Relaxed structures from a DFT study of MoO(NH)(OH)Cl2 adsorbed on Mo/N-terminated β-Mo2N(001)

They can include metastable forms and reference structures, such as a clean host or a free molecule. Learned potentials proposed many of the starting structures, and made any amorphous part.

A slab (Cl2H2Mo73N37O2), relaxed in rev-vdW-DF2 with the first 72 atoms held:
116
Lattice="12.0037 0 0 -3.0009 9.0027 0 0 0 27.5" pbc="T T F"
Mo 1.511 1.5 6
Mo 7.512 1.5 6
Mo -1.49 4.501 6
Mo 4.511 4.501 6
Mo 1.51 7.502 6
Mo 7.512 7.502 6
N 0.01 0 6.094
N 6.012 0 6.094
N 3.011 3.001 6.094
N 9.013 3.001 6.094
N 0.01 6.002 6.094
N 6.012 6.002 6.094
Mo 4.511 1.5 6.189
Mo 10.513 1.5 6.189
Mo 1.511 4.501 6.189
Mo 7.512 4.501 6.189
Mo -1.49 7.502 6.189
Mo 4.511 7.502 6.189
Mo 3.011 0 7.997
Mo 9.013 0 7.997
Mo 0.01 3.001 7.997
Mo 6.012 3.001 7.997
Mo 3.011 6.002 7.997
Mo 9.013 6.002 7.997
N 1.511 1.5 8.091
N 7.512 1.5 8.091
N -1.49 4.501 8.091
N 4.511 4.501 8.091
N 1.51 7.502 8.091
N 7.512 7.502 8.091
Mo 0.01 0 8.185
Mo 6.012 0 8.185
Mo 3.011 3.001 8.185
Mo 9.013 3.001 8.185
Mo 0.01 6.002 8.185
Mo 6.012 6.002 8.185
Mo 4.511 1.5 9.993
Mo 10.513 1.5 9.993
Mo 1.511 4.501 9.993
Mo 7.512 4.501 9.993
Mo -1.49 7.502 9.993
Mo 4.511 7.502 9.993
N 3.011 0 10.088
N 9.013 0 10.088
N 0.01 3.001 10.088
N 6.012 3.001 10.088
N 3.011 6.002 10.088
N 9.013 6.002 10.088
Mo 1.511 1.5 10.182
Mo 7.512 1.5 10.182
Mo -1.49 4.501 10.182
Mo 4.511 4.501 10.182
Mo 1.51 7.502 10.182
Mo 7.512 7.502 10.182
Mo 0.01 0 11.99
Mo 6.012 0 11.99
Mo 3.011 3.001 11.99
Mo 9.013 3.001 11.99
Mo 0.01 6.002 11.99
Mo 6.012 6.002 11.99
N 4.511 1.5 12.084
N 10.513 1.5 12.084
N 1.511 4.501 12.084
N 7.512 4.501 12.084
N -1.49 7.502 12.084
N 4.511 7.502 12.084
Mo 3.011 0 12.178
Mo 9.013 0 12.178
Mo 0.01 3.001 12.178
Mo 6.012 3.001 12.178
Mo 3.011 6.002 12.178
Mo 9.013 6.002 12.178
N 0.018 -0.001 14.035
N 3.018 3.003 14.05
N 9.009 3.007 14.031
N 0.027 5.994 14.041
N 3.007 8.999 14.047
Mo 1.51 1.476 14.108
Mo 7.527 1.507 14.105
Mo 10.498 4.502 14.087
N 6.003 6.018 14.052
Mo 7.521 7.534 14.148
Mo 4.507 4.506 14.162
Mo 1.523 7.493 14.16
Mo 4.507 1.492 14.257
Mo 10.503 1.506 14.263
Mo 1.546 4.524 14.252
Mo 7.521 4.508 14.263
Mo -1.494 7.49 14.26
Mo 4.488 7.481 14.258
Mo 3.024 0 15.966
Mo 3.056 3.009 16.043
Mo 5.996 2.988 15.957
Mo 0.014 6.042 16.033
Mo 3.011 5.99 15.967
Mo 6.02 5.954 16.04
Mo 9.022 6.01 15.952
Mo 2.971 8.99 16.042
Mo 9.017 0.024 16.069
Mo 0.004 2.979 16.097
Mo 11.922 0.042 16.151
N 1.581 1.461 16.211
N 7.454 1.511 16.203
Mo 9.077 2.941 16.196
N -1.5 4.566 16.202
N 7.503 7.452 16.256
N 4.511 4.507 16.358
N 1.526 7.483 16.355
Mo 10.588 1.682 18.13
O 9.087 2.864 18.116
N -0.018 2.952 18.076
O 11.93 0.053 18.213
Cl 5.823 8.82 18.485
H 0.504 3.387 18.842
H 8.696 8.286 18.762
Cl 10.772 1.781 20.502

A slab (Cl2H2Mo73N37O2), relaxed in rev-vdW-DF2 with the first 72 atoms held:
116
Lattice="12.0037 0 0 -3.0009 9.0027 0 0 0 27.5" pbc="T T F"
Mo 1.511 1.5 6
Mo 7.512 1.5 6
Mo -1.49 4.501 6
Mo 4.511 4.501 6
Mo 1.51 7.502 6
Mo 7.512 7.502 6
N 0.01 0 6.094
N 6.012 0 6.094
N 3.011 3.001 6.094
N 9.013 3.001 6.094
N 0.01 6.002 6.094
N 6.012 6.002 6.094
Mo 4.511 1.5 6.189
Mo 10.513 1.5 6.189
Mo 1.511 4.501 6.189
Mo 7.512 4.501 6.189
Mo -1.49 7.502 6.189
Mo 4.511 7.502 6.189
Mo 3.011 0 7.997
Mo 9.013 0 7.997
Mo 0.01 3.001 7.997
Mo 6.012 3.001 7.997
Mo 3.011 6.002 7.997
Mo 9.013 6.002 7.997
N 1.511 1.5 8.091
N 7.512 1.5 8.091
N -1.49 4.501 8.091
N 4.511 4.501 8.091
N 1.51 7.502 8.091
N 7.512 7.502 8.091
Mo 0.01 0 8.185
Mo 6.012 0 8.185
Mo 3.011 3.001 8.185
Mo 9.013 3.001 8.185
Mo 0.01 6.002 8.185
Mo 6.012 6.002 8.185
Mo 4.511 1.5 9.993
Mo 10.513 1.5 9.993
Mo 1.511 4.501 9.993
Mo 7.512 4.501 9.993
Mo -1.49 7.502 9.993
Mo 4.511 7.502 9.993
N 3.011 0 10.088
N 9.013 0 10.088
N 0.01 3.001 10.088
N 6.012 3.001 10.088
N 3.011 6.002 10.088
N 9.013 6.002 10.088
Mo 1.511 1.5 10.182
Mo 7.512 1.5 10.182
Mo -1.49 4.501 10.182
Mo 4.511 4.501 10.182
Mo 1.51 7.502 10.182
Mo 7.512 7.502 10.182
Mo 0.01 0 11.99
Mo 6.012 0 11.99
Mo 3.011 3.001 11.99
Mo 9.013 3.001 11.99
Mo 0.01 6.002 11.99
Mo 6.012 6.002 11.99
N 4.511 1.5 12.084
N 10.513 1.5 12.084
N 1.511 4.501 12.084
N 7.512 4.501 12.084
N -1.49 7.502 12.084
N 4.511 7.502 12.084
Mo 3.011 0 12.178
Mo 9.013 0 12.178
Mo 0.01 3.001 12.178
Mo 6.012 3.001 12.178
Mo 3.011 6.002 12.178
Mo 9.013 6.002 12.178
N 5.994 0.008 14.041
N 9.017 2.999 14.049
N 0.02 6.006 14.041
N 6.011 6.008 14.039
N -2.975 8.994 14.046
Mo 7.514 1.511 14.089
N 3.014 3.002 14.056
Mo -1.484 4.491 14.071
Mo 4.538 4.516 14.149
Mo 7.491 7.495 14.122
Mo 1.518 1.495 14.162
Mo 1.502 7.512 14.156
Mo 4.481 1.484 14.258
Mo 10.504 1.488 14.258
Mo 1.513 4.498 14.255
Mo 7.525 4.5 14.253
Mo -1.459 7.528 14.255
Mo 4.514 7.515 14.259
Mo 0.001 0.049 16.034
Mo 3.003 -0.001 15.965
Mo 0.013 3.004 15.957
Mo 2.967 3.004 16.048
Mo 0.063 6.013 16.038
Mo 2.99 5.999 15.961
Mo 8.987 5.97 16.038
Mo 3.007 8.962 16.033
Mo 6.006 9.001 15.953
Mo 6.028 3.022 16.058
N 7.499 1.461 16.187
Mo 8.952 3.049 16.225
N -1.417 4.496 16.179
Mo 6.055 5.931 16.154
N 7.5 7.562 16.232
N 4.447 4.519 16.25
N 1.514 1.493 16.355
N 1.503 7.52 16.352
O 8.969 5.955 18.017
Mo 7.723 4.606 18.131
N 8.89 3.06 18.175
O 6.1 5.938 18.219
Cl 5.789 2.817 18.458
H 5.349 5.741 18.805
H 9.175 2.481 18.97
Cl 7.75 4.623 20.511

A slab (Cl2H2Mo73N37O2), relaxed in rev-vdW-DF2 with the first 72 atoms held:
116
Lattice="12.0037 0 0 -3.0009 9.0027 0 0 0 27.5" pbc="T T F"
Mo 1.511 1.5 6
Mo 7.512 1.5 6
Mo -1.49 4.501 6
Mo 4.511 4.501 6
Mo 1.51 7.502 6
Mo 7.512 7.502 6
N 0.01 0 6.094
N 6.012 0 6.094
N 3.011 3.001 6.094
N 9.013 3.001 6.094
N 0.01 6.002 6.094
N 6.012 6.002 6.094
Mo 4.511 1.5 6.189
Mo 10.513 1.5 6.189
Mo 1.511 4.501 6.189
Mo 7.512 4.501 6.189
Mo -1.49 7.502 6.189
Mo 4.511 7.502 6.189
Mo 3.011 0 7.997
Mo 9.013 0 7.997
Mo 0.01 3.001 7.997
Mo 6.012 3.001 7.997
Mo 3.011 6.002 7.997
Mo 9.013 6.002 7.997
N 1.511 1.5 8.091
N 7.512 1.5 8.091
N -1.49 4.501 8.091
N 4.511 4.501 8.091
N 1.51 7.502 8.091
N 7.512 7.502 8.091
Mo 0.01 0 8.185
Mo 6.012 0 8.185
Mo 3.011 3.001 8.185
Mo 9.013 3.001 8.185
Mo 0.01 6.002 8.185
Mo 6.012 6.002 8.185
Mo 4.511 1.5 9.993
Mo 10.513 1.5 9.993
Mo 1.511 4.501 9.993
Mo 7.512 4.501 9.993
Mo -1.49 7.502 9.993
Mo 4.511 7.502 9.993
N 3.011 0 10.088
N 9.013 0 10.088
N 0.01 3.001 10.088
N 6.012 3.001 10.088
N 3.011 6.002 10.088
N 9.013 6.002 10.088
Mo 1.511 1.5 10.182
Mo 7.512 1.5 10.182
Mo -1.49 4.501 10.182
Mo 4.511 4.501 10.182
Mo 1.51 7.502 10.182
Mo 7.512 7.502 10.182
Mo 0.01 0 11.99
Mo 6.012 0 11.99
Mo 3.011 3.001 11.99
Mo 9.013 3.001 11.99
Mo 0.01 6.002 11.99
Mo 6.012 6.002 11.99
N 4.511 1.5 12.084
N 10.513 1.5 12.084
N 1.511 4.501 12.084
N 7.512 4.501 12.084
N -1.49 7.502 12.084
N 4.511 7.502 12.084
Mo 3.011 0 12.178
Mo 9.013 0 12.178
Mo 0.01 3.001 12.178
Mo 6.012 3.001 12.178
Mo 3.011 6.002 12.178
Mo 9.013 6.002 12.178
N 6.015 0.001 14.04
N 3.005 3.012 14.041
N 9.023 3.003 14.047
N -0.008 6.013 14.042
N 6.026 5.993 14.047
N 0.011 0 14.055
Mo 1.533 1.515 14.132
Mo 7.518 1.48 14.098
Mo 4.489 4.497 14.112
Mo 1.515 7.518 14.104
Mo -1.494 4.505 14.16
Mo 7.523 7.493 14.161
Mo 4.52 1.492 14.252
Mo 10.516 1.498 14.26
Mo 1.504 4.521 14.259
Mo 7.54 4.522 14.256
Mo -1.516 7.489 14.259
Mo 4.495 7.49 14.26
Mo 9.027 0.001 15.958
Mo -0.006 2.99 15.968
Mo 9.048 3.011 16.042
Mo -0.002 5.968 16.034
Mo 3.004 6.001 15.955
Mo 9 5.991 15.965
Mo 6.007 6.053 16.034
Mo 8.966 8.995 16.049
Mo 3.025 0.019 16.056
Mo 3.051 2.948 16.13
Mo 5.987 2.984 16.072
Mo 5.935 0.066 16.211
N 1.45 1.507 16.222
N 7.584 1.471 16.21
N 4.5 4.558 16.215
N 1.502 7.457 16.202
N -1.5 4.511 16.353
N 7.52 7.487 16.36
O 5.899 0.029 18.134
N 5.92 2.927 18.072
Mo 4.688 1.518 18.17
Cl -0.249 8.734 18.45
Cl 2.796 3.163 18.558
H 6.348 3.47 18.828
O 4.831 1.449 20.122
H 5.467 0.776 20.424

A slab (Cl2H2Mo73N37O2), relaxed in rev-vdW-DF2 with the first 72 atoms held:
116
Lattice="12.0037 0 0 -3.0009 9.0027 0 0 0 27.5" pbc="T T F"
Mo 1.511 1.5 6
Mo 7.512 1.5 6
Mo -1.49 4.501 6
Mo 4.511 4.501 6
Mo 1.51 7.502 6
Mo 7.512 7.502 6
N 0.01 0 6.094
N 6.012 0 6.094
N 3.011 3.001 6.094
N 9.013 3.001 6.094
N 0.01 6.002 6.094
N 6.012 6.002 6.094
Mo 4.511 1.5 6.189
Mo 10.513 1.5 6.189
Mo 1.511 4.501 6.189
Mo 7.512 4.501 6.189
Mo -1.49 7.502 6.189
Mo 4.511 7.502 6.189
Mo 3.011 0 7.997
Mo 9.013 0 7.997
Mo 0.01 3.001 7.997
Mo 6.012 3.001 7.997
Mo 3.011 6.002 7.997
Mo 9.013 6.002 7.997
N 1.511 1.5 8.091
N 7.512 1.5 8.091
N -1.49 4.501 8.091
N 4.511 4.501 8.091
N 1.51 7.502 8.091
N 7.512 7.502 8.091
Mo 0.01 0 8.185
Mo 6.012 0 8.185
Mo 3.011 3.001 8.185
Mo 9.013 3.001 8.185
Mo 0.01 6.002 8.185
Mo 6.012 6.002 8.185
Mo 4.511 1.5 9.993
Mo 10.513 1.5 9.993
Mo 1.511 4.501 9.993
Mo 7.512 4.501 9.993
Mo -1.49 7.502 9.993
Mo 4.511 7.502 9.993
N 3.011 0 10.088
N 9.013 0 10.088
N 0.01 3.001 10.088
N 6.012 3.001 10.088
N 3.011 6.002 10.088
N 9.013 6.002 10.088
Mo 1.511 1.5 10.182
Mo 7.512 1.5 10.182
Mo -1.49 4.501 10.182
Mo 4.511 4.501 10.182
Mo 1.51 7.502 10.182
Mo 7.512 7.502 10.182
Mo 0.01 0 11.99
Mo 6.012 0 11.99
Mo 3.011 3.001 11.99
Mo 9.013 3.001 11.99
Mo 0.01 6.002 11.99
Mo 6.012 6.002 11.99
N 4.511 1.5 12.084
N 10.513 1.5 12.084
N 1.511 4.501 12.084
N 7.512 4.501 12.084
N -1.49 7.502 12.084
N 4.511 7.502 12.084
Mo 3.011 0 12.178
Mo 9.013 0 12.178
Mo 0.01 3.001 12.178
Mo 6.012 3.001 12.178
Mo 3.011 6.002 12.178
Mo 9.013 6.002 12.178
N 11.998 0.011 14.046
N 3.015 3 14.02
N 0.004 6.011 14.033
N 6.019 6.004 14.048
N 3.026 8.993 14.049
Mo 1.518 1.514 14.113
N 9.016 3.003 14.059
Mo 4.516 4.483 14.086
Mo 1.491 7.496 14.107
Mo 7.524 1.489 14.162
Mo -1.463 4.51 14.151
Mo 7.505 7.505 14.162
Mo 4.493 1.481 14.261
Mo 10.489 1.49 14.262
Mo 1.518 4.49 14.258
Mo 7.517 4.505 14.261
Mo -1.491 7.527 14.261
Mo 4.536 7.521 14.257
Mo 3.004 0.001 15.962
Mo 6.01 0.05 16.037
Mo 6.033 3.004 15.957
Mo 6.043 6.018 16.044
Mo 9 5.994 15.972
Mo 6.009 9.001 15.971
Mo 8.996 8.971 16.037
Mo 8.951 2.989 16.05
Mo 0.037 3.055 16.11
Mo 0.049 5.957 16.121
Mo 2.975 5.979 16.139
N 1.496 1.45 16.227
Mo 2.948 3.053 16.166
N 4.588 4.471 16.198
N 1.5 7.56 16.212
N 10.448 4.502 16.25
N 7.518 1.48 16.367
N 7.503 7.511 16.355
O 2.92 3.042 18.097
Mo 1.681 4.463 18.13
N 2.894 5.933 18.124
O 0.079 3.071 18.185
Cl -0.228 6.182 18.519
H -0.719 3.305 18.692
H 3.232 6.56 18.86
Cl 1.761 4.415 20.509
